Relaxed structures from a DFT study of Pd on Ni's site in Ni (Fm-3m)

They can include metastable forms and reference structures, such as a clean host or a free molecule. Learned potentials proposed many of the starting structures, and made any amorphous part.

A periodic cell (Ni107Pd, net moment 70.5 μB), relaxed in RPBE:
108
Lattice="0 -10.6589 0 -10.6589 0 0 0 0 -10.6589" pbc="T T T"
Ni -7.105 -8.882 -8.882
Ni -3.553 -8.882 -8.882
Pd 0 -8.882 -8.882
Ni -8.846 -7.069 -8.882
Ni -5.329 -7.105 -8.882
Ni -1.813 -7.069 -8.882
Ni -7.098 -5.321 -8.882
Ni -3.561 -5.321 -8.882
Ni 0 -5.329 -8.882
Ni -8.882 -3.553 -8.882
Ni -5.329 -3.553 -8.882
Ni -1.777 -3.553 -8.882
Ni -7.098 -1.785 -8.882
Ni -3.561 -1.785 -8.882
Ni 0 -1.777 -8.882
Ni -8.846 -0.037 -8.882
Ni -5.329 -0.001 -8.882
Ni -1.813 -0.037 -8.882
Ni -8.846 -8.882 -7.069
Ni -5.329 -8.882 -7.105
Ni -1.813 -8.882 -7.069
Ni -7.098 -7.1 -7.1
Ni -3.561 -7.1 -7.1
Ni 0 -7.069 -7.069
Ni -8.877 -5.321 -7.1
Ni -5.329 -5.326 -7.104
Ni -1.782 -5.321 -7.1
Ni -7.103 -3.553 -7.104
Ni -3.556 -3.553 -7.104
Ni 0 -3.553 -7.105
Ni -8.877 -1.785 -7.1
Ni -5.329 -1.78 -7.104
Ni -1.782 -1.785 -7.1
Ni -7.098 -0.005 -7.1
Ni -3.561 -0.005 -7.1
Ni 0 -0.037 -7.069
Ni -7.098 -8.882 -5.321
Ni -3.561 -8.882 -5.321
Ni 0 -8.882 -5.329
Ni -8.877 -7.1 -5.321
Ni -5.329 -7.104 -5.326
Ni -1.782 -7.1 -5.321
Ni -7.103 -5.327 -5.327
Ni -3.556 -5.327 -5.327
Ni 0 -5.321 -5.321
Ni -8.88 -3.553 -5.326
Ni -5.329 -3.553 -5.328
Ni -1.779 -3.553 -5.326
Ni -7.103 -1.779 -5.327
Ni -3.556 -1.779 -5.327
Ni 0 -1.785 -5.321
Ni -8.877 -0.005 -5.321
Ni -5.329 -0.002 -5.326
Ni -1.782 -0.005 -5.321
Ni -8.882 -8.882 -3.553
Ni -5.329 -8.882 -3.553
Ni -1.777 -8.882 -3.553
Ni -7.103 -7.104 -3.553
Ni -3.556 -7.104 -3.553
Ni 0 -7.105 -3.553
Ni -8.88 -5.326 -3.553
Ni -5.329 -5.328 -3.553
Ni -1.779 -5.326 -3.553
Ni -7.104 -3.553 -3.553
Ni -3.555 -3.553 -3.553
Ni 0 -3.553 -3.553
Ni -8.88 -1.78 -3.553
Ni -5.329 -1.778 -3.553
Ni -1.779 -1.78 -3.553
Ni -7.103 -0.002 -3.553
Ni -3.556 -0.002 -3.553
Ni 0 -0.001 -3.553
Ni -7.098 -8.882 -1.785
Ni -3.561 -8.882 -1.785
Ni 0 -8.882 -1.777
Ni -8.877 -7.1 -1.785
Ni -5.329 -7.104 -1.78
Ni -1.782 -7.1 -1.785
Ni -7.103 -5.327 -1.779
Ni -3.556 -5.327 -1.779
Ni 0 -5.321 -1.785
Ni -8.88 -3.553 -1.78
Ni -5.329 -3.553 -1.778
Ni -1.779 -3.553 -1.78
Ni -7.103 -1.779 -1.779
Ni -3.556 -1.779 -1.779
Ni 0 -1.785 -1.785
Ni -8.877 -0.005 -1.785
Ni -5.329 -0.002 -1.78
Ni -1.782 -0.005 -1.785
Ni -8.846 -8.882 -0.037
Ni -5.329 -8.882 -0.001
Ni -1.813 -8.882 -0.037
Ni -7.098 -7.1 -0.005
Ni -3.561 -7.1 -0.005
Ni 0 -7.069 -0.037
Ni -8.877 -5.321 -0.005
Ni -5.329 -5.326 -0.002
Ni -1.782 -5.321 -0.005
Ni -7.103 -3.553 -0.002
Ni -3.556 -3.553 -0.002
Ni 0 -3.553 -0.001
Ni -8.877 -1.785 -0.005
Ni -5.329 -1.78 -0.002
Ni -1.782 -1.785 -0.005
Ni -7.098 -0.005 -0.005
Ni -3.561 -0.005 -0.005
Ni 0 -0.037 -0.037

A periodic cell (Ni107Pd, net moment 67.1 μB), relaxed in PBEsol:
108
Lattice="0 -10.388 0 -10.388 0 0 0 0 -10.388" pbc="T T T"
Ni -6.925 -8.657 -8.657
Ni -3.463 -8.657 -8.657
Pd 0 -8.657 -8.657
Ni -8.621 -6.89 -8.657
Ni -5.194 -6.925 -8.657
Ni -1.767 -6.89 -8.657
Ni -6.917 -5.186 -8.657
Ni -3.471 -5.186 -8.657
Ni 0 -5.193 -8.657
Ni -8.656 -3.463 -8.657
Ni -5.194 -3.463 -8.657
Ni -1.732 -3.463 -8.657
Ni -6.917 -1.74 -8.657
Ni -3.471 -1.74 -8.657
Ni 0 -1.732 -8.657
Ni -8.621 -0.036 -8.657
Ni -5.194 -0.001 -8.657
Ni -1.767 -0.036 -8.657
Ni -8.621 -8.657 -6.89
Ni -5.194 -8.657 -6.925
Ni -1.767 -8.657 -6.89
Ni -6.917 -6.92 -6.92
Ni -3.471 -6.92 -6.92
Ni 0 -6.89 -6.89
Ni -8.651 -5.186 -6.92
Ni -5.194 -5.191 -6.923
Ni -1.737 -5.186 -6.92
Ni -6.922 -3.463 -6.923
Ni -3.466 -3.463 -6.923
Ni 0 -3.463 -6.925
Ni -8.651 -1.739 -6.92
Ni -5.194 -1.734 -6.923
Ni -1.737 -1.739 -6.92
Ni -6.917 -0.005 -6.92
Ni -3.471 -0.005 -6.92
Ni 0 -0.036 -6.89
Ni -6.917 -8.657 -5.186
Ni -3.471 -8.657 -5.186
Ni 0 -8.657 -5.193
Ni -8.651 -6.92 -5.186
Ni -5.194 -6.923 -5.191
Ni -1.737 -6.92 -5.186
Ni -6.923 -5.191 -5.191
Ni -3.465 -5.191 -5.191
Ni 0 -5.186 -5.186
Ni -8.655 -3.463 -5.191
Ni -5.194 -3.463 -5.192
Ni -1.734 -3.463 -5.191
Ni -6.923 -1.734 -5.191
Ni -3.465 -1.734 -5.191
Ni 0 -1.74 -5.186
Ni -8.651 -0.005 -5.186
Ni -5.194 -0.002 -5.191
Ni -1.737 -0.005 -5.186
Ni -8.656 -8.657 -3.463
Ni -5.194 -8.657 -3.463
Ni -1.732 -8.657 -3.463
Ni -6.922 -6.923 -3.463
Ni -3.466 -6.923 -3.463
Ni 0 -6.925 -3.463
Ni -8.655 -5.191 -3.463
Ni -5.194 -5.192 -3.463
Ni -1.734 -5.191 -3.463
Ni -6.923 -3.463 -3.463
Ni -3.465 -3.463 -3.463
Ni 0 -3.463 -3.463
Ni -8.655 -1.734 -3.463
Ni -5.194 -1.733 -3.463
Ni -1.734 -1.734 -3.463
Ni -6.922 -0.002 -3.463
Ni -3.466 -0.002 -3.463
Ni 0 -0.001 -3.463
Ni -6.917 -8.657 -1.74
Ni -3.471 -8.657 -1.74
Ni 0 -8.657 -1.732
Ni -8.651 -6.92 -1.739
Ni -5.194 -6.923 -1.734
Ni -1.737 -6.92 -1.739
Ni -6.923 -5.191 -1.734
Ni -3.465 -5.191 -1.734
Ni 0 -5.186 -1.74
Ni -8.655 -3.463 -1.734
Ni -5.194 -3.463 -1.733
Ni -1.734 -3.463 -1.734
Ni -6.923 -1.734 -1.734
Ni -3.465 -1.734 -1.734
Ni 0 -1.74 -1.74
Ni -8.651 -0.005 -1.739
Ni -5.194 -0.002 -1.734
Ni -1.737 -0.005 -1.739
Ni -8.621 -8.657 -0.036
Ni -5.194 -8.657 -0.001
Ni -1.767 -8.657 -0.036
Ni -6.917 -6.92 -0.005
Ni -3.471 -6.92 -0.005
Ni 0 -6.89 -0.036
Ni -8.651 -5.186 -0.005
Ni -5.194 -5.191 -0.002
Ni -1.737 -5.186 -0.005
Ni -6.922 -3.463 -0.002
Ni -3.466 -3.463 -0.002
Ni 0 -3.463 -0.001
Ni -8.651 -1.739 -0.005
Ni -5.194 -1.734 -0.002
Ni -1.737 -1.739 -0.005
Ni -6.917 -0.005 -0.005
Ni -3.471 -0.005 -0.005
Ni 0 -0.036 -0.036
